Relaxed surfaces of CuPtO2 (Pmna)

Miller indices refer to the conventional cell with roughly a = 5.2 Å, b = 4.2 Å, c = 4.2 Å. A slab's termination, or an adsorbate's site, needn't be the most stable one. Unless it was free, the lattice is the bulk crystal's, which may come from another functional.

A (111) slab (16 Cu, 32 O and 16 Pt atoms), relaxed in r2SCAN+rVV10:
64
Lattice="6.7303 0 0 -1.4122 10.6811 0 0 0 23.3666" pbc="T T F"
O 3.05 5.098 7.174
O -1.021 10.439 7.174
O 1.685 2.501 7.261
O 4.344 7.841 7.261
Pt 2.056 0.634 7.822
Pt 5.499 0.57 7.843
Cu 0.126 3.266 7.815
Cu 3.349 3.309 7.835
Pt 1.428 5.91 7.843
Pt 4.715 5.975 7.822
Cu -0.722 8.65 7.835
Cu 2.785 8.606 7.815
O 5.136 4.038 8.326
O 1.065 9.378 8.326
O 3.768 1.497 8.474
O -0.303 6.838 8.474
O 5.734 0.5 9.815
O 0.368 3.056 9.772
O 1.663 5.84 9.815
O 3.027 8.396 9.772
Pt 5.413 3.938 10.35
Pt 1.342 9.278 10.35
Cu 0.738 1.268 10.388
Cu 4.053 1.292 10.39
Pt 2.041 3.955 10.415
Cu -0.018 6.633 10.39
Cu 3.397 6.608 10.388
Pt 4.7 9.295 10.415
O 2.404 2.077 11.03
O 5.063 7.417 11.03
O 3.739 4.827 11.052
O -0.332 10.167 11.052
O 4.403 1.059 12.314
O 5.739 3.81 12.337
O 0.332 6.4 12.314
O 1.668 9.15 12.337
Pt 2.73 1.949 13.017
Pt 6.102 1.932 12.952
Cu 0.674 4.619 12.979
Cu 4.089 4.594 12.976
Pt 2.031 7.272 12.952
Pt 5.389 7.289 13.017
Cu 0.018 9.934 12.976
Cu 3.333 9.959 12.979
O 6.48 0.046 13.552
O 1.044 2.83 13.594
O 2.409 5.386 13.552
O 3.703 8.171 13.594
O 4.375 4.389 14.892
O 0.303 9.729 14.892
O 3.007 1.849 15.041
O 5.666 7.189 15.041
Cu 4.794 2.577 15.532
Pt -0.643 5.252 15.545
Pt 2.643 5.317 15.524
Cu 0.722 7.917 15.532
Pt 2.016 10.593 15.545
Pt 5.302 10.657 15.524
Cu 1.286 2.62 15.552
Cu 3.946 7.961 15.552
O -0.273 3.386 16.106
O 2.386 8.726 16.106
O 5.092 0.788 16.193
O 1.021 6.129 16.193

A (010) slab (8 Cu, 16 O and 8 Pt atoms), relaxed in r2SCAN+rVV10:
32
Lattice="4.2304 0 0 0 5.2346 0 0 0 31.0464" pbc="T T F"
Cu 2.373 2.617 7.734
O 1.07 1.32 8.116
O 1.07 3.914 8.116
Pt 2.048 0 9.202
Pt 0.049 2.617 9.243
O 3.143 1.309 10.326
O 3.143 3.925 10.326
Cu 4.199 0 11.308
Cu 2.122 2.617 11.344
O 1.032 1.31 12.306
O 1.032 3.925 12.306
Pt 2.085 0 13.421
Pt 4.204 2.617 13.42
O 3.145 1.309 14.534
O 3.145 3.926 14.534
Cu 4.204 0 15.521
Cu 2.089 2.617 15.527
O 1.029 1.309 16.514
O 1.029 3.926 16.514
Pt 2.088 0 17.628
Pt 4.2 2.617 17.627
O 3.147 1.307 18.742
O 3.147 3.927 18.742
Cu 0.006 0 19.704
Cu 2.084 2.617 19.74
O 1.028 1.308 20.722
O 1.028 3.926 20.722
Pt 2.164 0 21.806
Pt 4.163 2.617 21.847
O 3.185 1.297 22.932
O 3.185 3.937 22.932
Cu 0.258 0 23.314

A (101) slab (16 Cu, 32 O and 16 Pt atoms), relaxed in r2SCAN+rVV10:
64
Lattice="6.7303 0 0 0 8.4132 0 0 0 27.381" pbc="T T F"
O 2.381 0.831 7.22
O 5.746 7.577 7.22
Cu 0.685 0.122 7.356
Cu 4.05 8.286 7.356
O 1.082 3.168 8.729
O 4.447 5.239 8.728
Pt 2.727 2.053 8.777
Pt 6.172 2.148 8.826
Pt 2.806 6.259 8.825
Pt 6.093 6.355 8.777
O 4.449 1.055 8.866
O 1.083 7.352 8.866
Cu 1.422 4.203 10.332
Cu 4.787 4.205 10.332
Cu 1.417 0.005 10.43
O 6.453 0.998 10.429
O 3.106 3.231 10.382
O 6.471 5.176 10.382
O 3.088 7.409 10.429
Cu 4.783 8.402 10.43
Pt 3.452 2.123 12.037
O 5.13 3.233 12.027
O 1.765 5.174 12.027
Pt 0.086 6.284 12.037
O 1.767 1.008 12.058
Pt 0.078 2.117 12.053
Pt 3.443 6.29 12.053
O 5.132 7.4 12.058
Cu 2.12 0.01 13.701
O 3.809 0.995 13.681
O 0.428 3.206 13.7
Cu 2.117 4.191 13.68
Cu 5.482 4.217 13.68
O 3.793 5.202 13.7
O 0.444 7.412 13.681
Cu 5.485 8.397 13.701
Pt 0.785 2.078 15.344
Pt 4.158 2.084 15.328
O 2.47 3.193 15.323
O 5.835 5.215 15.323
Pt 0.793 6.324 15.328
Pt 4.15 6.33 15.344
O 5.837 0.968 15.354
O 2.472 7.44 15.354
O 1.131 0.97 16.999
O 4.514 3.203 16.952
Cu 2.819 4.195 16.951
Cu 6.184 4.212 16.951
O 1.148 5.205 16.952
O 4.496 7.438 16.999
Cu 2.815 8.412 17.049
Cu 6.18 8.409 17.049
O 6.518 3.146 18.515
O 3.153 5.262 18.515
Pt 1.509 2.148 18.604
Pt 4.795 2.053 18.556
Pt 4.874 6.259 18.604
Pt 1.43 6.355 18.555
O 3.155 1.032 18.653
O 6.52 7.375 18.652
Cu 3.552 4.079 20.025
Cu 0.187 4.329 20.025
O 1.856 3.371 20.161
O 5.221 5.037 20.161

A (110) slab (16 Cu, 32 O and 16 Pt atoms), relaxed in r2SCAN+rVV10:
64
Lattice="4.2304 0 0 0 13.4308 0 0 0 25.7926" pbc="T T F"
O 1.201 0.441 7.169
O 3.105 3.656 7.239
O 1.201 7.157 7.169
O 3.105 10.371 7.239
Cu 2.272 2.024 7.346
Pt 2.076 5.391 7.257
Cu 2.272 8.739 7.346
Pt 2.076 12.107 7.257
Pt 0.015 0.731 8.77
O 1.014 2.441 8.803
Cu 4.211 4.057 8.758
O 3.198 5.721 8.835
Pt 0.015 7.446 8.77
O 1.014 9.156 8.803
Cu 4.211 10.772 8.758
O 3.198 12.436 8.835
O 1.035 4.485 10.389
Cu 2.107 6.114 10.441
O 1.035 11.2 10.389
Cu 2.107 12.829 10.441
O 3.142 1.039 10.469
Pt 2.08 2.76 10.464
O 3.142 7.755 10.469
Pt 2.08 9.475 10.464
O 1.036 6.522 12.026
O 1.036 13.237 12.026
Cu 4.214 1.447 12.063
O 3.158 3.085 12.134
Pt 4.207 4.807 12.075
Cu 4.214 8.162 12.063
O 3.158 9.801 12.134
Pt 4.207 11.523 12.075
Pt 2.092 0.123 13.717
O 1.043 1.845 13.659
Cu 2.098 3.484 13.729
Pt 2.092 6.839 13.717
O 1.043 8.561 13.659
Cu 2.098 10.199 13.729
O 3.151 5.124 13.767
O 3.151 11.84 13.767
Pt 4.195 2.171 15.329
O 1.027 3.891 15.324
Pt 4.195 8.886 15.329
O 1.027 10.607 15.324
O 3.15 0.446 15.404
Cu 4.222 5.532 15.351
O 3.15 7.161 15.404
Cu 4.222 12.248 15.351
Cu 2.096 0.874 17.035
O 3.13 2.49 16.99
Pt 2.13 4.2 17.022
O 1.083 5.926 16.958
Cu 2.096 7.589 17.035
O 3.13 9.205 16.99
Pt 2.13 10.915 17.022
O 1.083 12.641 16.958
Cu 0.157 2.907 18.447
Cu 0.157 9.622 18.447
Pt 4.191 6.255 18.536
Pt 4.191 12.97 18.536
O 0.99 1.275 18.553
O 3.317 4.489 18.624
O 0.99 7.991 18.553
O 3.317 11.205 18.624
